Relaxed structures from a DFT study of CH3O adsorbed on Rh(111) precovered with 3.0 CH2CHCH2 per nm²

They can include metastable forms and reference structures, such as a clean host or a free molecule. Learned potentials proposed many of the starting structures, and made any amorphous part.

A slab (C10H18ORh64), relaxed in rev-vdW-DF2 with the first 32 atoms held:
93
Lattice="10.7803 0 0 -5.3901 9.336 0 0 0 22.5" pbc="T T F"
Rh 0 1.556 6
Rh 2.695 1.556 6
Rh 5.39 1.556 6
Rh 8.085 1.556 6
Rh -1.347 3.89 6
Rh 1.347 3.89 6
Rh 4.043 3.89 6
Rh 6.738 3.89 6
Rh -2.695 6.224 6
Rh 0 6.224 6
Rh 2.695 6.224 6
Rh 5.39 6.224 6
Rh -4.043 8.558 6
Rh -1.348 8.558 6
Rh 1.348 8.558 6
Rh 4.043 8.558 6
Rh 1.347 0.778 8.2
Rh 4.043 0.778 8.2
Rh 6.738 0.778 8.2
Rh 9.433 0.778 8.2
Rh 0 3.112 8.2
Rh 2.695 3.112 8.2
Rh 5.39 3.112 8.2
Rh 8.085 3.112 8.2
Rh -1.347 5.446 8.2
Rh 1.347 5.446 8.2
Rh 4.043 5.446 8.2
Rh 6.738 5.446 8.2
Rh -2.695 7.78 8.2
Rh 0 7.78 8.2
Rh 2.695 7.78 8.2
Rh 5.39 7.78 8.2
Rh 6.738 2.33 10.337
Rh 5.389 4.683 10.344
Rh 5.398 0.011 10.412
Rh -1.341 2.34 10.376
Rh 1.341 2.324 10.356
Rh 4.03 2.322 10.365
Rh -0.01 4.669 10.384
Rh 2.71 4.665 10.394
Rh 8.07 4.66 10.409
Rh -4.039 7.024 10.386
Rh -1.344 6.997 10.355
Rh 1.333 7.005 10.396
Rh 4.033 7.021 10.36
Rh -2.701 9.332 10.383
Rh 2.693 9.328 10.383
Rh 5.385 9.331 10.397
Rh 5.379 1.544 12.529
Rh -0.022 1.564 12.5
Rh 8.09 1.568 12.489
Rh 1.362 3.883 12.512
Rh 6.724 3.901 12.534
Rh -2.726 6.223 12.504
Rh 2.69 6.206 12.511
Rh 5.369 6.257 12.51
Rh -1.337 8.54 12.499
Rh 2.674 1.545 12.604
Rh 4.008 3.914 12.556
Rh -0.017 6.199 12.625
Rh 4.019 8.561 12.632
Rh -1.357 3.877 12.72
Rh -4.022 8.55 12.743
Rh 1.329 8.568 12.734
O 5.37 3.201 14.034
C 1.483 0.222 14.745
C 2.53 1.237 14.681
C -1.377 4.835 14.713
C -0.264 5.781 14.69
C 2.21 8.15 14.738
C 3.598 8.598 14.699
C -1.222 3.423 14.808
C -3.655 8.159 14.818
C 1.101 9.039 14.805
H -2.378 5.248 14.901
H 9.13 0.297 15.045
H 0.473 0.571 14.984
H 6.693 0.761 15.007
H 3.521 0.897 15.017
H 0.687 5.351 15.042
H 2.043 7.092 14.97
H -2.626 7.832 15.01
H 2.252 2.209 15.112
H 8.71 2.82 15.147
H -0.239 3.02 15.076
H -0.487 6.743 15.169
H 6.36 7.493 15.225
H 4.305 7.899 15.163
H 0.145 8.684 15.198
C 5.402 3.438 15.435
H 5.402 4.524 15.628
H 4.517 2.984 15.909
H 6.315 2.993 15.866

A slab (C10H18ORh64), relaxed in rev-vdW-DF2 with the first 32 atoms held:
93
Lattice="10.7803 0 0 -5.3901 9.336 0 0 0 22.5" pbc="T T F"
Rh 0 1.556 6
Rh 2.695 1.556 6
Rh 5.39 1.556 6
Rh 8.085 1.556 6
Rh -1.347 3.89 6
Rh 1.347 3.89 6
Rh 4.043 3.89 6
Rh 6.738 3.89 6
Rh -2.695 6.224 6
Rh 0 6.224 6
Rh 2.695 6.224 6
Rh 5.39 6.224 6
Rh -4.043 8.558 6
Rh -1.348 8.558 6
Rh 1.348 8.558 6
Rh 4.043 8.558 6
Rh 1.347 0.778 8.2
Rh 4.043 0.778 8.2
Rh 6.738 0.778 8.2
Rh 9.433 0.778 8.2
Rh 0 3.112 8.2
Rh 2.695 3.112 8.2
Rh 5.39 3.112 8.2
Rh 8.085 3.112 8.2
Rh -1.347 5.446 8.2
Rh 1.347 5.446 8.2
Rh 4.043 5.446 8.2
Rh 6.738 5.446 8.2
Rh -2.695 7.78 8.2
Rh 0 7.78 8.2
Rh 2.695 7.78 8.2
Rh 5.39 7.78 8.2
Rh 5.388 4.666 10.339
Rh 5.387 9.334 10.345
Rh 5.38 0.003 10.395
Rh 8.073 0.011 10.357
Rh -1.339 2.326 10.406
Rh 1.351 2.348 10.373
Rh 4.034 2.31 10.419
Rh 6.735 2.328 10.382
Rh -2.69 4.681 10.373
Rh 0.004 4.669 10.355
Rh 2.692 4.674 10.382
Rh -4.037 7.024 10.415
Rh -1.348 7.003 10.385
Rh 1.35 7.012 10.371
Rh 4.022 6.998 10.381
Rh -2.687 9.334 10.36
Rh -1.35 3.889 12.508
Rh 4.066 3.897 12.502
Rh 6.727 3.926 12.493
Rh 0.004 6.231 12.49
Rh 5.381 6.217 12.512
Rh -4.088 8.556 12.529
Rh 1.348 8.553 12.503
Rh 4.005 8.556 12.505
Rh -0.031 1.572 12.55
Rh 2.71 1.575 12.55
Rh 8.085 1.572 12.62
Rh 1.352 3.916 12.613
Rh -1.344 8.53 12.617
Rh 5.392 1.583 12.743
Rh -2.7 6.21 12.735
Rh 2.71 6.228 12.739
O 1.222 0.796 14.057
C 6.376 1.16 14.74
C 7.765 1.602 14.701
C 1.557 4.255 14.684
C 1.846 5.686 14.732
C -2.647 7.114 14.737
C -1.579 8.113 14.681
C 5.255 2.034 14.825
C -2.435 5.709 14.81
C 3.146 6.252 14.834
H 6.21 0.096 14.95
H 0.994 6.349 14.931
H 5.442 3.094 15.033
H 2.377 3.61 15.035
H -1.43 5.33 15.026
H -3.657 7.476 14.966
H 8.483 0.89 15.128
H 7.937 2.63 15.053
H 0.588 3.975 15.121
H 3.991 5.596 15.073
H -0.611 7.746 15.054
H -1.843 9.077 15.131
H 4.314 1.658 15.234
H 7.533 5.074 15.174
H 3.25 7.278 15.199
C 0.885 0.77 15.438
H -0.021 0.157 15.59
H 0.694 1.793 15.8
H 1.716 0.333 16.018

A slab (C10H18ORh64), relaxed in rev-vdW-DF2 with the first 32 atoms held:
93
Lattice="10.7803 0 0 -5.3901 9.336 0 0 0 22.5" pbc="T T F"
Rh 0 1.556 6
Rh 2.695 1.556 6
Rh 5.39 1.556 6
Rh 8.085 1.556 6
Rh -1.347 3.89 6
Rh 1.347 3.89 6
Rh 4.043 3.89 6
Rh 6.738 3.89 6
Rh -2.695 6.224 6
Rh 0 6.224 6
Rh 2.695 6.224 6
Rh 5.39 6.224 6
Rh -4.043 8.558 6
Rh -1.348 8.558 6
Rh 1.348 8.558 6
Rh 4.043 8.558 6
Rh 1.347 0.778 8.2
Rh 4.043 0.778 8.2
Rh 6.738 0.778 8.2
Rh 9.433 0.778 8.2
Rh 0 3.112 8.2
Rh 2.695 3.112 8.2
Rh 5.39 3.112 8.2
Rh 8.085 3.112 8.2
Rh -1.347 5.446 8.2
Rh 1.347 5.446 8.2
Rh 4.043 5.446 8.2
Rh 6.738 5.446 8.2
Rh -2.695 7.78 8.2
Rh 0 7.78 8.2
Rh 2.695 7.78 8.2
Rh 5.39 7.78 8.2
Rh 6.73 2.327 10.346
Rh 5.385 4.673 10.34
Rh 2.702 0.003 10.38
Rh 10.757 0.002 10.379
Rh -1.351 2.35 10.372
Rh 1.351 2.323 10.378
Rh 4.029 2.319 10.38
Rh -0.011 4.672 10.394
Rh 2.71 4.668 10.394
Rh 8.075 4.658 10.406
Rh -4.027 7.011 10.351
Rh -1.338 7.005 10.381
Rh 1.331 6.999 10.384
Rh 4.027 7.021 10.361
Rh -0.001 9.326 10.387
Rh 2.686 9.329 10.386
Rh 5.4 1.534 12.487
Rh -0.025 1.571 12.501
Rh 8.073 1.577 12.497
Rh 1.364 3.89 12.511
Rh -2.727 6.244 12.505
Rh 2.697 6.215 12.507
Rh 5.393 6.268 12.483
Rh -4.064 8.552 12.496
Rh 4.056 3.924 12.571
Rh 6.697 3.91 12.568
Rh 0.008 6.209 12.627
Rh -1.366 8.567 12.632
Rh 1.343 8.577 12.63
Rh 2.66 1.572 12.714
Rh -1.372 3.888 12.707
Rh 4.05 8.564 12.716
O 5.396 3.687 14.228
C 2.587 0.542 14.697
C -1.334 4.885 14.701
C -0.139 5.722 14.685
C 3.094 8.094 14.71
C 1.785 8.729 14.689
C -1.692 8.933 14.692
C 2.744 1.948 14.82
C -1.337 3.466 14.806
C 4.33 8.786 14.822
H 1.584 0.125 14.851
H -2.29 5.405 14.869
H 5.491 5.669 14.927
H 3.104 7.006 14.878
H 7.178 0.454 14.985
H 0.782 5.204 14.994
H 4.633 0.014 15.089
H 9.703 0.507 15.111
H 3.73 2.344 15.077
H -0.41 2.959 15.093
H 8.527 2.965 15.131
H -1.941 7.956 15.129
H 1.897 2.548 15.164
H -0.259 6.685 15.193
H 0.998 8.162 15.195
H 5.203 8.227 15.17
C 5.428 4.621 15.297
H 6.309 4.42 15.934
H 4.511 4.518 15.905

A slab (C9H15Rh64), relaxed in rev-vdW-DF2 with the first 32 atoms held:
88
Lattice="10.7803 0 0 -5.3901 9.336 0 0 0 22.5" pbc="T T F"
Rh 0 1.556 6
Rh 2.695 1.556 6
Rh 5.39 1.556 6
Rh 8.085 1.556 6
Rh -1.347 3.89 6
Rh 1.347 3.89 6
Rh 4.043 3.89 6
Rh 6.738 3.89 6
Rh -2.695 6.224 6
Rh 0 6.224 6
Rh 2.695 6.224 6
Rh 5.39 6.224 6
Rh -4.043 8.558 6
Rh -1.348 8.558 6
Rh 1.348 8.558 6
Rh 4.043 8.558 6
Rh 1.347 0.778 8.2
Rh 4.043 0.778 8.2
Rh 6.738 0.778 8.2
Rh 9.433 0.778 8.2
Rh 0 3.112 8.2
Rh 2.695 3.112 8.2
Rh 5.39 3.112 8.2
Rh 8.085 3.112 8.2
Rh -1.347 5.446 8.2
Rh 1.347 5.446 8.2
Rh 4.043 5.446 8.2
Rh 6.738 5.446 8.2
Rh -2.695 7.78 8.2
Rh 0 7.78 8.2
Rh 2.695 7.78 8.2
Rh 5.39 7.78 8.2
Rh 5.384 4.667 10.345
Rh 2.701 0 10.366
Rh 5.377 0.003 10.399
Rh 8.07 0.012 10.362
Rh 1.351 2.347 10.379
Rh 4.052 2.324 10.382
Rh 6.732 2.329 10.382
Rh 9.415 2.338 10.373
Rh -2.693 4.686 10.378
Rh 0.002 4.668 10.362
Rh 2.687 4.671 10.384
Rh -4.041 7.001 10.372
Rh -1.349 7.003 10.39
Rh 1.345 7.014 10.372
Rh 4.017 6.998 10.385
Rh -5.388 9.334 10.362
Rh -0.009 1.562 12.519
Rh 2.677 1.558 12.516
Rh -1.348 3.886 12.508
Rh 4.054 3.893 12.504
Rh 6.727 3.927 12.494
Rh -0.004 6.232 12.503
Rh 5.373 6.223 12.507
Rh -4.09 8.577 12.513
Rh 1.344 8.556 12.505
Rh 4.034 8.571 12.516
Rh 8.094 1.572 12.627
Rh 1.35 3.877 12.63
Rh -1.372 8.554 12.624
Rh 5.386 1.581 12.736
Rh -2.709 6.219 12.722
Rh 2.696 6.231 12.72
C 6.348 1.187 14.743
C 7.74 1.62 14.703
C 1.554 4.201 14.703
C 1.764 5.643 14.715
C -2.767 7.248 14.703
C -1.669 8.21 14.692
C 5.236 2.073 14.813
C -2.605 5.84 14.823
C 3.029 6.283 14.83
H 0.871 6.265 14.875
H -3.775 7.658 14.864
H 6.172 0.129 14.969
H 7.913 2.652 15.041
H 5.436 3.134 15.005
H 8.457 0.913 15.139
H 2.408 3.608 15.058
H 0.603 3.867 15.139
H -1.624 5.441 15.106
H 3.899 5.675 15.103
H -0.724 7.818 15.096
H -1.935 9.182 15.124
H 4.289 1.716 15.224
H 7.326 5.24 15.164
H 3.069 7.318 15.183
